Relaxed structures from a DFT study of CoH(PF3)4 adsorbed on Co/Si-terminated CoSi(100) precovered with 12.8 Si per nm²

They can include metastable forms and reference structures, such as a clean host or a free molecule. Learned potentials proposed many of the starting structures, and made any amorphous part.

A slab (Co65F12HP4Si84), relaxed in rev-vdW-DF2 with the first 64 atoms held:
166
Lattice="12.4992 0 0 0 12.4992 0 0 0 30" pbc="T T F"
Co 0 2.219 6
Co 6.25 2.219 6
Co 3.125 5.344 6
Co 9.374 5.344 6
Co 0 8.469 6
Co 6.25 8.469 6
Co 3.125 11.594 6
Co 9.374 11.594 6
Si 0.983 0 6.055
Si 7.232 0 6.055
Si 4.107 3.125 6.055
Si 10.357 3.125 6.055
Si 0.983 6.25 6.055
Si 7.232 6.25 6.055
Si 4.107 9.374 6.055
Si 10.357 9.374 6.055
Si 4.687 0.58 6.874
Si 10.937 0.58 6.874
Co 2.468 1.562 6.929
Co 8.718 1.562 6.929
Si 1.562 3.704 6.874
Si 7.812 3.704 6.874
Co 5.593 4.687 6.929
Co 11.842 4.687 6.929
Si 4.687 6.829 6.874
Si 10.937 6.829 6.874
Co 2.468 7.812 6.929
Co 8.718 7.812 6.929
Si 1.562 9.954 6.874
Si 7.812 9.954 6.874
Co 5.593 10.937 6.929
Co 11.842 10.937 6.929
Co 4.687 2.468 8.21
Co 10.937 2.468 8.21
Co 1.562 5.593 8.21
Co 7.812 5.593 8.21
Co 4.687 8.718 8.21
Co 10.937 8.718 8.21
Co 1.562 11.842 8.21
Co 7.812 11.842 8.21
Si 0.58 1.562 8.264
Si 6.829 1.562 8.264
Si 3.704 4.687 8.264
Si 9.954 4.687 8.264
Si 0.58 7.812 8.264
Si 6.829 7.812 8.264
Si 3.704 10.937 8.264
Si 9.954 10.937 8.264
Co 5.344 0 9.139
Co 11.594 0 9.139
Si 3.125 0.983 9.084
Si 9.374 0.983 9.084
Co 2.219 3.125 9.139
Co 8.469 3.125 9.139
Si 0 4.107 9.084
Si 6.25 4.107 9.084
Co 5.344 6.25 9.139
Co 11.594 6.25 9.139
Si 3.125 7.232 9.084
Si 9.374 7.232 9.084
Co 2.219 9.374 9.139
Co 8.469 9.374 9.139
Si 0 10.357 9.084
Si 6.25 10.357 9.084
Co 0.019 2.217 10.419
Co 6.25 2.223 10.402
Co 3.115 5.329 10.429
Co 9.391 5.349 10.436
Co 0.019 8.465 10.42
Co 6.249 8.471 10.404
Co 3.114 11.578 10.429
Co 9.392 11.598 10.435
Si 4.098 3.143 10.469
Si 10.37 3.149 10.485
Si 0.973 6.225 10.514
Si 7.245 6.245 10.488
Si 4.097 9.391 10.472
Si 10.37 9.399 10.483
Si 0.972 12.473 10.514
Si 7.246 12.495 10.486
Si 4.687 0.557 11.258
Si 10.952 0.569 11.313
Co 2.462 1.528 11.335
Co 8.732 1.576 11.309
Si 1.575 3.686 11.311
Si 7.81 3.737 11.279
Co 5.601 4.694 11.344
Si 4.685 6.809 11.262
Si 10.952 6.82 11.314
Co 2.462 7.779 11.338
Co 8.729 7.827 11.31
Si 1.572 9.935 11.314
Si 7.808 9.987 11.277
Co 5.602 10.943 11.344
Co 11.839 4.699 11.411
Co 11.841 10.947 11.406
Si 6.846 1.594 12.644
Co 4.695 2.421 12.563
Co 10.953 2.451 12.591
Si 6.843 7.842 12.648
Co 4.693 8.673 12.573
Co 10.948 8.704 12.591
Co 1.555 5.526 12.718
Co 7.869 5.616 12.69
Co 1.553 11.776 12.719
Co 7.874 11.867 12.686
Si 0.583 1.576 12.755
Si 3.743 4.662 12.83
Si 0.579 7.833 12.757
Si 3.741 10.907 12.83
Si 9.995 4.697 12.888
Si 9.996 10.943 12.881
Si 3.167 0.834 13.445
Co 5.398 0.011 13.521
Si 9.376 1.011 13.474
Co 2.268 3.024 13.497
Co 8.378 3.137 13.466
Si 6.189 4.014 13.534
Co 5.395 6.259 13.525
Si 3.162 7.091 13.455
Si 9.371 7.259 13.47
Co 2.257 9.275 13.502
Co 8.377 9.385 13.465
Si 6.192 10.267 13.535
Si 12.473 3.932 13.599
Si 12.456 10.18 13.621
Co 11.595 0.025 13.742
Co 11.591 6.288 13.745
Si 4.951 1.92 14.892
Si 1.174 6.25 14.946
Si 4.952 8.157 14.911
Si 1.176 12.488 14.948
Si 7.116 0.072 14.964
Si 7.104 6.322 14.979
Si 8.466 4.41 15.302
Si 8.463 10.653 15.306
Si 1.644 3.913 15.497
Si 1.631 10.149 15.502
Si 10.787 1.263 15.607
Si 8.465 1.984 15.601
Si 10.803 7.549 15.586
Si 8.47 8.233 15.598
Si 2.652 1.79 15.7
Si 10.673 5.215 15.686
Si 2.658 8.038 15.716
Si 10.687 11.43 15.662
Si 11.946 3.31 16.028
Si 11.962 9.556 16.16
F 4.17 11.458 17.306
H 3.104 1.489 17.894
F 6.103 0.127 18.035
F 5.199 3.53 18.078
F 0.835 12.265 18.437
P 4.66 12.257 18.584
F 3.029 4.278 18.664
F 0.421 2.019 19.04
P 4.08 3.196 19.145
P 1.431 0.86 19.417
Co 3.459 1.238 19.379
F 5.096 11.01 19.456
F 4.688 4.014 20.354
F 0.709 0.373 20.738
P 3.902 0.979 21.399
F 5.394 1.132 21.884
F 3.579 12.102 22.089
F 3.225 1.927 22.458

A slab (Co65F12HP4Si84), relaxed in rev-vdW-DF2 with the first 64 atoms held:
166
Lattice="12.4992 0 0 0 12.4992 0 0 0 30" pbc="T T F"
Co 0 2.219 6
Co 6.25 2.219 6
Co 3.125 5.344 6
Co 9.374 5.344 6
Co 0 8.469 6
Co 6.25 8.469 6
Co 3.125 11.594 6
Co 9.374 11.594 6
Si 0.983 0 6.055
Si 7.232 0 6.055
Si 4.107 3.125 6.055
Si 10.357 3.125 6.055
Si 0.983 6.25 6.055
Si 7.232 6.25 6.055
Si 4.107 9.374 6.055
Si 10.357 9.374 6.055
Si 4.687 0.58 6.874
Si 10.937 0.58 6.874
Co 2.468 1.562 6.929
Co 8.718 1.562 6.929
Si 1.562 3.704 6.874
Si 7.812 3.704 6.874
Co 5.593 4.687 6.929
Co 11.842 4.687 6.929
Si 4.687 6.829 6.874
Si 10.937 6.829 6.874
Co 2.468 7.812 6.929
Co 8.718 7.812 6.929
Si 1.562 9.954 6.874
Si 7.812 9.954 6.874
Co 5.593 10.937 6.929
Co 11.842 10.937 6.929
Co 4.687 2.468 8.21
Co 10.937 2.468 8.21
Co 1.562 5.593 8.21
Co 7.812 5.593 8.21
Co 4.687 8.718 8.21
Co 10.937 8.718 8.21
Co 1.562 11.842 8.21
Co 7.812 11.842 8.21
Si 0.58 1.562 8.264
Si 6.829 1.562 8.264
Si 3.704 4.687 8.264
Si 9.954 4.687 8.264
Si 0.58 7.812 8.264
Si 6.829 7.812 8.264
Si 3.704 10.937 8.264
Si 9.954 10.937 8.264
Co 5.344 0 9.139
Co 11.594 0 9.139
Si 3.125 0.983 9.084
Si 9.374 0.983 9.084
Co 2.219 3.125 9.139
Co 8.469 3.125 9.139
Si 0 4.107 9.084
Si 6.25 4.107 9.084
Co 5.344 6.25 9.139
Co 11.594 6.25 9.139
Si 3.125 7.232 9.084
Si 9.374 7.232 9.084
Co 2.219 9.374 9.139
Co 8.469 9.374 9.139
Si 0 10.357 9.084
Si 6.25 10.357 9.084
Co 0.019 2.217 10.419
Co 6.25 2.223 10.402
Co 3.115 5.329 10.429
Co 9.391 5.349 10.436
Co 0.019 8.465 10.42
Co 6.249 8.471 10.404
Co 3.114 11.578 10.429
Co 9.392 11.598 10.435
Si 4.098 3.143 10.469
Si 10.37 3.149 10.485
Si 0.973 6.225 10.514
Si 7.245 6.245 10.487
Si 4.097 9.391 10.472
Si 10.37 9.399 10.483
Si 0.973 12.473 10.514
Si 7.246 12.495 10.486
Si 4.687 0.557 11.258
Si 10.952 0.569 11.313
Co 2.462 1.528 11.336
Co 8.732 1.575 11.309
Si 1.575 3.686 11.311
Si 7.81 3.737 11.279
Co 5.601 4.694 11.344
Si 4.685 6.809 11.262
Si 10.952 6.82 11.314
Co 2.462 7.779 11.338
Co 8.729 7.827 11.311
Si 1.572 9.935 11.314
Si 7.808 9.987 11.277
Co 5.602 10.942 11.344
Co 11.839 4.698 11.411
Co 11.841 10.947 11.406
Si 6.846 1.594 12.644
Co 4.695 2.421 12.563
Co 10.954 2.45 12.591
Si 6.843 7.841 12.648
Co 4.693 8.673 12.573
Co 10.948 8.704 12.591
Co 1.555 5.526 12.718
Co 7.869 5.616 12.69
Co 1.552 11.776 12.719
Co 7.874 11.866 12.685
Si 0.583 1.576 12.755
Si 3.743 4.662 12.83
Si 0.579 7.833 12.757
Si 3.741 10.907 12.83
Si 9.995 4.696 12.889
Si 9.996 10.943 12.88
Si 3.167 0.834 13.445
Co 5.399 0.011 13.52
Si 9.376 1.011 13.474
Co 2.268 3.023 13.497
Co 8.378 3.137 13.466
Si 6.189 4.014 13.534
Co 5.395 6.259 13.525
Si 3.162 7.091 13.455
Si 9.371 7.258 13.47
Co 2.256 9.275 13.502
Co 8.377 9.385 13.465
Si 6.192 10.267 13.535
Si 12.474 3.932 13.598
Si 12.455 10.18 13.621
Co 11.595 0.024 13.742
Co 11.591 6.288 13.745
Si 4.952 1.92 14.892
Si 1.174 6.249 14.945
Si 4.952 8.156 14.911
Si 1.177 12.487 14.948
Si 7.117 0.071 14.963
Si 7.104 6.322 14.979
Si 8.466 4.41 15.302
Si 8.464 10.652 15.306
Si 1.643 3.912 15.498
Si 1.629 10.148 15.501
Si 10.786 1.26 15.608
Si 8.465 1.983 15.601
Si 10.804 7.551 15.585
Si 8.47 8.233 15.598
Si 2.653 1.789 15.7
Si 10.672 5.215 15.686
Si 2.657 8.038 15.716
Si 10.688 11.427 15.661
Si 11.945 3.309 16.024
Si 11.962 9.555 16.169
F 4.178 11.444 17.273
H 3.112 1.465 17.89
F 6.114 0.09 18.033
F 5.227 3.491 18.095
F 0.835 12.243 18.435
P 4.664 12.221 18.566
F 3.056 4.246 18.669
F 0.438 2.003 19.027
P 4.099 3.157 19.152
P 1.438 0.837 19.411
Co 3.468 1.201 19.373
F 5.085 10.961 19.423
F 4.702 3.967 20.37
F 0.712 0.361 20.732
P 3.913 0.923 21.39
F 5.406 1.061 21.873
F 3.582 12.042 22.068
F 3.244 1.867 22.457

A slab (Co65F12HP4Si84), relaxed in rev-vdW-DF2 with the first 64 atoms held:
166
Lattice="12.4992 0 0 0 12.4992 0 0 0 30" pbc="T T F"
Co 0 2.219 6
Co 6.25 2.219 6
Co 3.125 5.344 6
Co 9.374 5.344 6
Co 0 8.469 6
Co 6.25 8.469 6
Co 3.125 11.594 6
Co 9.374 11.594 6
Si 0.983 0 6.055
Si 7.232 0 6.055
Si 4.107 3.125 6.055
Si 10.357 3.125 6.055
Si 0.983 6.25 6.055
Si 7.232 6.25 6.055
Si 4.107 9.374 6.055
Si 10.357 9.374 6.055
Si 4.687 0.58 6.874
Si 10.937 0.58 6.874
Co 2.468 1.562 6.929
Co 8.718 1.562 6.929
Si 1.562 3.704 6.874
Si 7.812 3.704 6.874
Co 5.593 4.687 6.929
Co 11.842 4.687 6.929
Si 4.687 6.829 6.874
Si 10.937 6.829 6.874
Co 2.468 7.812 6.929
Co 8.718 7.812 6.929
Si 1.562 9.954 6.874
Si 7.812 9.954 6.874
Co 5.593 10.937 6.929
Co 11.842 10.937 6.929
Co 4.687 2.468 8.21
Co 10.937 2.468 8.21
Co 1.562 5.593 8.21
Co 7.812 5.593 8.21
Co 4.687 8.718 8.21
Co 10.937 8.718 8.21
Co 1.562 11.842 8.21
Co 7.812 11.842 8.21
Si 0.58 1.562 8.264
Si 6.829 1.562 8.264
Si 3.704 4.687 8.264
Si 9.954 4.687 8.264
Si 0.58 7.812 8.264
Si 6.829 7.812 8.264
Si 3.704 10.937 8.264
Si 9.954 10.937 8.264
Co 5.344 0 9.139
Co 11.594 0 9.139
Si 3.125 0.983 9.084
Si 9.374 0.983 9.084
Co 2.219 3.125 9.139
Co 8.469 3.125 9.139
Si 0 4.107 9.084
Si 6.25 4.107 9.084
Co 5.344 6.25 9.139
Co 11.594 6.25 9.139
Si 3.125 7.232 9.084
Si 9.374 7.232 9.084
Co 2.219 9.374 9.139
Co 8.469 9.374 9.139
Si 0 10.357 9.084
Si 6.25 10.357 9.084
Co 0.019 2.216 10.42
Co 6.249 2.221 10.404
Co 3.114 5.328 10.429
Co 9.392 5.348 10.435
Co 0.019 8.466 10.419
Co 6.25 8.473 10.402
Co 3.115 11.579 10.429
Co 9.391 11.599 10.436
Si 4.097 3.141 10.472
Si 10.37 3.149 10.483
Si 0.972 6.224 10.514
Si 7.246 6.246 10.486
Si 4.098 9.393 10.469
Si 10.37 9.399 10.485
Si 0.973 12.475 10.514
Si 7.245 12.494 10.488
Si 4.685 0.559 11.262
Si 10.952 0.57 11.314
Co 2.462 1.529 11.338
Co 8.729 1.577 11.311
Si 1.572 3.686 11.314
Si 7.808 3.738 11.277
Co 5.602 4.693 11.344
Si 4.687 6.807 11.258
Si 10.952 6.818 11.313
Co 2.462 7.778 11.335
Co 8.732 7.825 11.309
Si 1.575 9.936 11.311
Si 7.81 9.987 11.279
Co 5.601 10.944 11.344
Co 11.841 4.697 11.406
Co 11.839 10.948 11.411
Si 6.843 1.592 12.648
Co 4.693 2.424 12.573
Co 10.948 2.455 12.592
Si 6.846 7.844 12.644
Co 4.694 8.671 12.563
Co 10.953 8.7 12.591
Co 1.552 5.526 12.719
Co 7.874 5.617 12.686
Co 1.555 11.776 12.718
Co 7.869 11.866 12.69
Si 0.579 1.583 12.757
Si 3.741 4.658 12.83
Si 0.583 7.826 12.755
Si 3.743 10.912 12.83
Si 9.996 4.694 12.881
Si 9.995 10.946 12.889
Si 3.167 7.084 13.444
Co 5.395 0.01 13.525
Si 3.162 0.842 13.455
Si 9.371 1.009 13.47
Co 2.257 3.026 13.502
Co 8.377 3.135 13.466
Si 6.192 4.017 13.535
Co 5.399 6.261 13.521
Si 9.376 7.261 13.474
Co 2.268 9.273 13.496
Co 8.378 9.387 13.466
Si 6.189 10.263 13.534
Si 12.456 3.93 13.621
Si 12.473 10.182 13.598
Co 11.591 0.039 13.745
Co 11.595 6.274 13.742
Si 1.173 0.001 14.945
Si 4.952 1.907 14.911
Si 1.176 6.239 14.948
Si 4.952 8.17 14.892
Si 7.104 0.073 14.979
Si 7.116 6.321 14.964
Si 8.464 4.403 15.306
Si 8.465 10.66 15.302
Si 1.632 3.9 15.501
Si 1.643 10.164 15.497
Si 10.804 1.301 15.586
Si 8.471 1.983 15.599
Si 10.786 7.511 15.607
Si 8.465 8.233 15.6
Si 2.658 1.789 15.716
Si 10.688 5.179 15.662
Si 2.653 8.041 15.699
Si 10.672 11.465 15.686
Si 11.945 9.56 16.025
Si 11.963 3.307 16.163
F 4.17 5.224 17.308
H 3.098 7.751 17.892
F 6.1 6.402 18.031
F 5.182 9.802 18.07
F 0.833 6.026 18.439
P 4.659 6.027 18.584
F 3.012 10.543 18.663
F 0.415 8.279 19.04
P 4.068 9.465 19.141
P 1.428 7.122 19.418
Co 3.454 7.505 19.378
F 5.103 4.785 19.457
F 4.677 10.286 20.348
F 0.707 6.635 20.739
P 3.901 7.25 21.398
F 5.393 7.405 21.879
F 3.581 5.874 22.09
F 3.224 8.199 22.457

A slab (Co65F12HP4Si84), relaxed in rev-vdW-DF2 with the first 64 atoms held:
166
Lattice="12.4992 0 0 0 12.4992 0 0 0 30" pbc="T T F"
Co 0 2.219 6
Co 6.25 2.219 6
Co 3.125 5.344 6
Co 9.374 5.344 6
Co 0 8.469 6
Co 6.25 8.469 6
Co 3.125 11.594 6
Co 9.374 11.594 6
Si 0.983 0 6.055
Si 7.232 0 6.055
Si 4.107 3.125 6.055
Si 10.357 3.125 6.055
Si 0.983 6.25 6.055
Si 7.232 6.25 6.055
Si 4.107 9.374 6.055
Si 10.357 9.374 6.055
Si 4.687 0.58 6.874
Si 10.937 0.58 6.874
Co 2.468 1.562 6.929
Co 8.718 1.562 6.929
Si 1.562 3.704 6.874
Si 7.812 3.704 6.874
Co 5.593 4.687 6.929
Co 11.842 4.687 6.929
Si 4.687 6.829 6.874
Si 10.937 6.829 6.874
Co 2.468 7.812 6.929
Co 8.718 7.812 6.929
Si 1.562 9.954 6.874
Si 7.812 9.954 6.874
Co 5.593 10.937 6.929
Co 11.842 10.937 6.929
Co 4.687 2.468 8.21
Co 10.937 2.468 8.21
Co 1.562 5.593 8.21
Co 7.812 5.593 8.21
Co 4.687 8.718 8.21
Co 10.937 8.718 8.21
Co 1.562 11.842 8.21
Co 7.812 11.842 8.21
Si 0.58 1.562 8.264
Si 6.829 1.562 8.264
Si 3.704 4.687 8.264
Si 9.954 4.687 8.264
Si 0.58 7.812 8.264
Si 6.829 7.812 8.264
Si 3.704 10.937 8.264
Si 9.954 10.937 8.264
Co 5.344 0 9.139
Co 11.594 0 9.139
Si 3.125 0.983 9.084
Si 9.374 0.983 9.084
Co 2.219 3.125 9.139
Co 8.469 3.125 9.139
Si 0 4.107 9.084
Si 6.25 4.107 9.084
Co 5.344 6.25 9.139
Co 11.594 6.25 9.139
Si 3.125 7.232 9.084
Si 9.374 7.232 9.084
Co 2.219 9.374 9.139
Co 8.469 9.374 9.139
Si 0 10.357 9.084
Si 6.25 10.357 9.084
Co 0.02 2.217 10.419
Co 6.25 2.221 10.403
Co 3.114 5.328 10.428
Co 9.392 5.349 10.436
Co 0.019 8.465 10.42
Co 6.25 8.471 10.402
Co 3.114 11.579 10.429
Co 9.391 11.598 10.436
Si 4.097 3.141 10.471
Si 10.371 3.15 10.484
Si 0.972 6.223 10.515
Si 7.245 6.245 10.486
Si 4.097 9.392 10.469
Si 10.37 9.399 10.483
Si 0.973 12.474 10.514
Si 7.245 12.495 10.488
Si 4.685 0.558 11.261
Si 10.953 0.57 11.313
Co 2.463 1.528 11.338
Co 8.73 1.576 11.311
Si 1.573 3.685 11.314
Si 7.809 3.737 11.278
Co 5.601 4.692 11.342
Si 4.684 6.807 11.259
Si 10.953 6.82 11.313
Co 2.461 7.777 11.337
Co 8.73 7.826 11.309
Si 1.573 9.935 11.313
Si 7.807 9.988 11.276
Co 5.602 10.943 11.344
Co 11.84 4.699 11.41
Co 11.841 10.947 11.407
Si 6.844 1.593 12.646
Co 4.694 2.423 12.57
Co 10.952 2.454 12.59
Si 6.843 7.842 12.643
Co 4.692 8.671 12.564
Co 10.95 8.704 12.592
Co 1.551 5.524 12.721
Co 7.87 5.616 12.687
Co 1.554 11.775 12.72
Co 7.874 11.866 12.693
Si 0.583 1.581 12.756
Si 3.74 4.659 12.829
Si 0.58 7.83 12.757
Si 3.74 10.909 12.83
Si 9.996 4.696 12.886
Si 9.998 10.945 12.877
Co 5.395 0.01 13.523
Si 3.163 0.84 13.454
Si 9.377 1.013 13.473
Co 2.262 3.023 13.503
Co 8.378 3.137 13.468
Si 6.191 4.016 13.532
Co 5.394 6.259 13.52
Si 3.161 7.089 13.45
Si 9.374 7.257 13.468
Co 2.261 9.274 13.501
Co 8.378 9.384 13.461
Si 6.188 10.263 13.536
Si 12.466 3.93 13.615
Si 12.463 10.181 13.615
Co 11.596 0.032 13.738
Co 11.59 6.285 13.749
Si 4.952 1.908 14.909
Si 1.179 6.247 14.948
Si 4.955 8.159 14.896
Si 1.178 12.491 14.948
Si 7.108 0.087 14.968
Si 7.105 6.32 14.969
Si 8.465 4.409 15.305
Si 8.466 10.673 15.278
Si 1.649 3.906 15.506
Si 1.639 10.149 15.502
Si 10.798 1.279 15.599
Si 8.472 1.987 15.604
Si 10.786 7.536 15.604
Si 8.459 8.242 15.584
Si 2.658 1.786 15.717
Si 10.677 5.202 15.679
Si 2.666 8.038 15.713
Si 10.685 11.447 15.661
Si 11.956 3.311 16.084
Si 11.954 9.558 16.105
F 4.629 10.655 17.264
H 7.159 9.474 17.963
F 5.357 7.084 18.091
F 6.023 12.387 18.08
P 5.437 11.001 18.575
F 7.609 6.681 18.705
F 9.175 11.486 18.726
F 9.838 9.229 19.029
P 6.404 7.597 19.158
Co 6.736 9.621 19.402
F 4.232 11.579 19.421
P 8.709 10.21 19.535
F 5.911 6.714 20.374
F 9.361 10.589 20.925
P 6.174 9.812 21.394
F 4.708 9.435 21.816
F 6.254 11.227 22.075
F 6.948 8.986 22.485
